Relaxed structures: Im-3m W(110) on Ima2 Ca2Al2O5(010)

11 cells of W(110) on 1 of Ca2Al2O5(010), with [1-13] along [001]; the film is strained by −0.5% and −3.0% in the plane and +1.5% along its normal. The learned potential PET-MAD placed the film on the substrate, for up to three pairs of terminations. DFT then relaxed up to 6 Å on each side of the interface, with the rest of the substrate held and the rest of the film rigid, and the same atoms of each slab alone.

The interface (Al28Ca28O70W66), relaxed in r2SCAN+rVV10:
192
Lattice="5.2142 0 0 0 14.3772 0 0 0 44.8" pbc="T T F"
O 1.18 7.242 6.75
O 1.181 14.325 6.751
O 0.648 10.782 7.096
O 2.862 2.013 7.495
O 2.862 5.177 7.488
Al 2.284 10.78 7.525
Ca 5.212 1.569 7.623
Ca 5.211 5.621 7.611
Ca 5.213 8.822 7.836
Ca 5.213 12.743 7.836
Al 2.467 0.213 7.915
Al 2.467 6.979 7.914
O 2.881 9.244 8.02
O 2.881 12.314 8.023
Al 2.478 3.597 8.149
O 0.705 3.598 8.497
O 3.99 0.144 9.015
O 3.99 7.039 9.017
O 1.393 0.234 9.323
O 1.393 6.954 9.323
O 3.278 3.597 9.741
Al 5.033 3.596 10.075
O 0.16 9.209 10.185
O 0.159 12.358 10.185
Ca 2.641 8.728 10.334
Ca 2.642 12.837 10.333
Al 0.059 7.196 10.51
Al 0.059 14.366 10.511
Ca 2.648 1.59 10.675
Ca 2.646 5.601 10.676
O 0.1 2.046 10.821
O 0.103 5.143 10.826
Al 5.027 10.783 10.882
O 3.263 10.783 11.226
O 3.935 7.336 11.796
O 3.934 14.229 11.795
O 1.328 7.34 11.912
O 1.328 14.226 11.912
O 0.645 10.783 12.466
Al 2.401 10.783 12.797
O 2.733 2.027 12.903
O 2.733 5.162 12.903
Ca 0.016 1.544 13.07
Ca 0.016 5.645 13.07
Al 2.657 0 13.199
Al 2.657 7.189 13.199
Ca 0.016 8.732 13.327
Ca 0.016 12.834 13.327
O 2.733 9.216 13.494
O 2.733 12.35 13.494
Al 2.401 3.594 13.6
O 0.645 3.594 13.931
O 1.347 0.146 14.534
O 1.347 7.043 14.534
O 3.955 0.146 14.559
O 3.955 7.043 14.559
O 3.252 3.594 15.162
Al 5.008 3.594 15.493
O 0.126 9.216 15.599
O 0.126 12.35 15.599
Ca 2.623 8.732 15.766
Ca 2.623 12.834 15.766
Al 0.05 0 15.894
Al 0.05 7.189 15.894
Ca 2.623 1.544 16.023
Ca 2.623 5.645 16.023
O 0.126 2.027 16.19
O 0.126 5.162 16.19
Al 5.008 10.783 16.296
O 3.252 10.783 16.627
O 3.955 7.335 17.229
O 3.955 14.231 17.229
O 1.347 7.335 17.255
O 1.347 14.231 17.255
O 0.645 10.783 17.857
Al 2.401 10.783 18.189
O 2.733 2.027 18.294
O 2.733 5.162 18.294
Ca 0.016 1.544 18.462
Ca 0.016 5.645 18.462
Al 2.657 0 18.59
Al 2.657 7.189 18.59
Ca 0.016 8.732 18.718
Ca 0.016 12.834 18.718
O 2.733 9.216 18.885
O 2.733 12.35 18.885
Al 2.401 3.594 18.991
O 0.645 3.594 19.323
O 1.342 0.149 19.933
O 1.325 7.051 19.859
O 3.942 0.147 19.974
O 3.94 7.062 19.973
O 3.257 3.59 20.539
Al 5.006 3.599 20.872
O 0.09 9.264 20.952
O 0.118 12.376 21.006
Al 0.085 7.191 21.245
Ca 2.691 8.846 21.171
Ca 2.619 12.793 21.213
Al 0.039 0.034 21.295
Ca 2.629 5.644 21.332
Ca 2.608 1.567 21.391
O 0.145 5.175 21.526
O 0.112 2.036 21.582
Al 5.086 10.804 21.732
O 1.456 7.384 22.437
O 3.427 10.843 22.364
O 4.072 7.381 22.682
O 3.941 14.235 22.683
O 1.31 14.258 22.663
O 0.856 10.794 23.187
O 2.78 2.061 23.615
O 2.891 5.173 23.576
Ca 5.207 5.49 23.796
Al 2.64 7.184 23.794
Al 2.585 0.085 23.939
Ca 5.185 1.738 23.876
Ca 0.137 8.783 24.031
Al 2.484 10.781 23.951
Ca 5.172 12.748 23.991
O 2.662 9.029 24.36
O 2.626 12.553 24.422
Al 2.597 3.64 24.496
O 0.843 3.684 24.75
O 1.261 6.934 24.897
O 1.33 0.335 25.383
W 2.72 12.051 26.602
W 2.159 9.53 26.718
W 3.126 0.36 26.835
W 1.08 4.197 26.828
W 1.577 6.825 26.79
W 5.044 10.811 26.862
W 0.29 13.424 26.912
W 0.704 1.651 26.983
W 3.54 2.944 26.976
W 3.904 5.539 26.965
W 4.439 8.146 26.995
W 4.51 0.977 29.14
W 2.122 2.288 29.138
W 2.567 4.918 29.14
W 0.215 6.202 29.128
W 3.05 7.535 29.122
W 0.716 8.82 29.079
W 3.535 10.159 29.066
W 1.192 11.437 29.06
W 4.015 12.743 29.077
W 1.674 14.04 29.107
W 4.957 3.602 29.165
W 3.069 0.326 31.387
W 0.701 1.63 31.39
W 3.543 2.946 31.399
W 1.169 4.253 31.402
W 4.009 5.572 31.39
W 1.64 6.877 31.389
W 4.488 8.184 31.372
W 2.121 9.493 31.368
W 4.97 10.79 31.357
W 2.599 12.09 31.371
W 0.229 13.393 31.371
W 4.491 0.988 33.646
W 2.121 2.295 33.646
W 4.965 3.602 33.646
W 2.595 4.909 33.646
W 0.225 6.216 33.646
W 3.069 7.523 33.646
W 0.699 8.83 33.646
W 3.543 10.137 33.646
W 1.173 11.444 33.646
W 4.017 12.751 33.646
W 1.647 14.058 33.646
W 3.073 0.335 35.901
W 0.703 1.642 35.901
W 3.547 2.949 35.901
W 1.177 4.256 35.901
W 4.021 5.563 35.901
W 1.651 6.87 35.901
W 4.495 8.177 35.901
W 2.125 9.484 35.901
W 4.969 10.791 35.901
W 2.599 12.098 35.901
W 0.229 13.405 35.901
W 4.5 0.988 38.087
W 2.129 2.295 38.087
W 4.973 3.602 38.087
W 2.603 4.909 38.087
W 0.233 6.216 38.087
W 3.077 7.523 38.087
W 0.707 8.831 38.087
W 3.551 10.138 38.087
W 1.181 11.444 38.087
W 4.026 12.752 38.087
W 1.655 14.059 38.087

The strained slab of Im-3m W(110) alone (W66), relaxed in r2SCAN+rVV10:
66
Lattice="5.2142 0 0 0 14.3772 0 0 0 25.6" pbc="T T F"
W 3.067 0.399 7.189
W 0.696 1.706 7.189
W 3.54 3.013 7.189
W 1.17 4.319 7.19
W 4.014 5.627 7.189
W 1.644 6.934 7.19
W 4.488 8.241 7.189
W 2.118 9.548 7.19
W 4.963 10.855 7.19
W 2.592 12.162 7.19
W 0.223 13.469 7.189
W 4.487 1.051 9.391
W 2.117 2.358 9.391
W 4.961 3.665 9.391
W 2.591 4.972 9.391
W 0.221 6.279 9.391
W 3.065 7.586 9.391
W 0.695 8.893 9.391
W 3.539 10.2 9.391
W 1.169 11.507 9.391
W 4.013 12.814 9.391
W 1.643 14.121 9.391
W 3.064 0.398 11.671
W 0.694 1.705 11.671
W 3.538 3.012 11.671
W 1.168 4.319 11.671
W 4.012 5.626 11.671
W 1.642 6.933 11.671
W 4.486 8.24 11.671
W 2.116 9.547 11.671
W 4.96 10.854 11.671
W 2.59 12.161 11.671
W 0.22 13.468 11.671
W 4.486 1.051 13.934
W 2.115 2.358 13.934
W 4.96 3.665 13.934
W 2.59 4.972 13.934
W 0.219 6.279 13.934
W 3.063 7.587 13.934
W 0.694 8.893 13.934
W 3.538 10.2 13.934
W 1.167 11.508 13.934
W 4.012 12.815 13.934
W 1.641 14.122 13.934
W 3.067 0.398 16.19
W 0.697 1.705 16.19
W 3.541 3.012 16.19
W 1.171 4.319 16.19
W 4.016 5.626 16.19
W 1.645 6.933 16.19
W 4.489 8.24 16.19
W 2.119 9.547 16.19
W 4.963 10.854 16.19
W 2.593 12.162 16.19
W 0.223 13.469 16.19
W 4.494 1.052 18.375
W 2.124 2.359 18.375
W 4.968 3.666 18.375
W 2.598 4.973 18.375
W 0.228 6.28 18.375
W 3.072 7.587 18.375
W 0.702 8.894 18.375
W 3.546 10.201 18.375
W 1.176 11.508 18.375
W 4.02 12.815 18.375
W 1.65 14.122 18.375
